Relaxed structures from a DFT study of SiBr adsorbed on Mo(321)

They can include metastable forms and reference structures, such as a clean host or a free molecule. Learned potentials proposed many of the starting structures, and made any amorphous part.

A slab (BrMo66Si), relaxed in rev-vdW-DF2 with the first 30 atoms held:
68
Lattice="9.9571 0 0 -1.9914 11.1768 0 0 0 25" pbc="T T F"
Mo 0 0 6
Mo 7.966 1.863 6
Mo 5.974 3.726 6
Mo 3.983 5.588 6
Mo 1.991 7.451 6
Mo 0 9.314 6
Mo 2.987 0.532 6.841
Mo 0.996 2.395 6.841
Mo 8.961 4.258 6.841
Mo 6.97 6.121 6.841
Mo 4.978 7.983 6.841
Mo 2.987 9.846 6.841
Mo 5.974 1.065 7.683
Mo 3.983 2.927 7.683
Mo 1.991 4.79 7.683
Mo 0 6.653 7.683
Mo 7.966 8.516 7.683
Mo 5.974 10.379 7.683
Mo 8.961 1.597 8.525
Mo 6.97 3.46 8.525
Mo 4.978 5.322 8.525
Mo 2.987 7.185 8.525
Mo 0.996 9.048 8.525
Mo -0.996 10.911 8.525
Mo 3.983 0.266 9.366
Mo 1.991 2.129 9.366
Mo 0 3.992 9.366
Mo 7.966 5.854 9.366
Mo 5.974 7.717 9.366
Mo 3.983 9.58 9.366
Mo 6.994 0.789 10.217
Mo 4.997 2.654 10.215
Mo 3.002 4.512 10.211
Mo 1.016 6.382 10.212
Mo -0.975 8.239 10.222
Mo 6.992 10.108 10.221
Mo 5.998 5.038 11.026
Mo 0.028 1.316 11.086
Mo 8.004 3.164 11.075
Mo 4.023 6.894 11.066
Mo 2.028 8.764 11.07
Mo 0.037 10.62 11.072
Mo 3.021 1.835 11.906
Mo 1.035 3.702 11.9
Mo -0.959 5.566 11.897
Mo 7.001 7.433 11.903
Mo 5.025 9.294 11.908
Mo 3.029 11.154 11.905
Mo 2.061 6.126 12.744
Mo 7.989 0.524 12.789
Mo 5.991 2.374 12.75
Mo 4.006 4.239 12.754
Mo 0.019 7.967 12.782
Mo 7.996 9.812 12.784
Mo 0.962 1.094 13.486
Mo 6.907 4.807 13.469
Mo 4.971 6.682 13.481
Mo 2.962 8.552 13.488
Mo 0.961 10.394 13.489
Mo 8.923 2.953 13.587
Mo 3.962 1.558 14.208
Mo 1.969 3.459 14.227
Mo 0.06 5.317 14.217
Mo 5.973 9.007 14.235
Mo 3.961 10.877 14.226
Mo 7.934 7.123 14.29
Si 8.126 4.616 15.622
Br 7.466 4.106 17.719

A slab (BrMo66Si), relaxed in rev-vdW-DF2 with the first 30 atoms held:
68
Lattice="9.9571 0 0 -1.9914 11.1768 0 0 0 25" pbc="T T F"
Mo 0 0 6
Mo 7.966 1.863 6
Mo 5.974 3.726 6
Mo 3.983 5.588 6
Mo 1.991 7.451 6
Mo 0 9.314 6
Mo 2.987 0.532 6.841
Mo 0.996 2.395 6.841
Mo 8.961 4.258 6.841
Mo 6.97 6.121 6.841
Mo 4.978 7.983 6.841
Mo 2.987 9.846 6.841
Mo 5.974 1.065 7.683
Mo 3.983 2.927 7.683
Mo 1.991 4.79 7.683
Mo 0 6.653 7.683
Mo 7.966 8.516 7.683
Mo 5.974 10.379 7.683
Mo 8.961 1.597 8.525
Mo 6.97 3.46 8.525
Mo 4.978 5.322 8.525
Mo 2.987 7.185 8.525
Mo 0.996 9.048 8.525
Mo -0.996 10.911 8.525
Mo 3.983 0.266 9.366
Mo 1.991 2.129 9.366
Mo 0 3.992 9.366
Mo 7.966 5.854 9.366
Mo 5.974 7.717 9.366
Mo 3.983 9.58 9.366
Mo 6.989 0.791 10.215
Mo 4.994 2.649 10.211
Mo 3.007 4.519 10.212
Mo 1.016 6.376 10.221
Mo -0.974 8.246 10.221
Mo 6.994 10.103 10.217
Mo 7.99 3.175 11.027
Mo 0.038 1.301 11.075
Mo 6.015 5.031 11.066
Mo 4.019 6.9 11.07
Mo 2.028 8.757 11.072
Mo 0.028 10.63 11.086
Mo 3.026 1.839 11.9
Mo 1.033 3.703 11.896
Mo -0.964 5.57 11.903
Mo 7.017 7.431 11.908
Mo 5.021 9.291 11.904
Mo 3.02 11.148 11.905
Mo 4.053 4.264 12.743
Mo 7.983 0.511 12.75
Mo 5.997 2.375 12.754
Mo 2.011 6.103 12.78
Mo 0.03 7.948 12.785
Mo 7.989 9.838 12.79
Mo 8.898 2.944 13.471
Mo 6.963 4.819 13.48
Mo 4.954 6.688 13.487
Mo 2.952 8.531 13.488
Mo 0.962 10.408 13.486
Mo 0.957 1.091 13.589
Mo 3.96 1.596 14.226
Mo 2.052 3.455 14.215
Mo 7.964 7.144 14.235
Mo 5.953 9.013 14.225
Mo 3.961 10.871 14.208
Mo -0.031 5.26 14.289
Si 0.164 2.758 15.624
Br 9.459 2.257 17.722
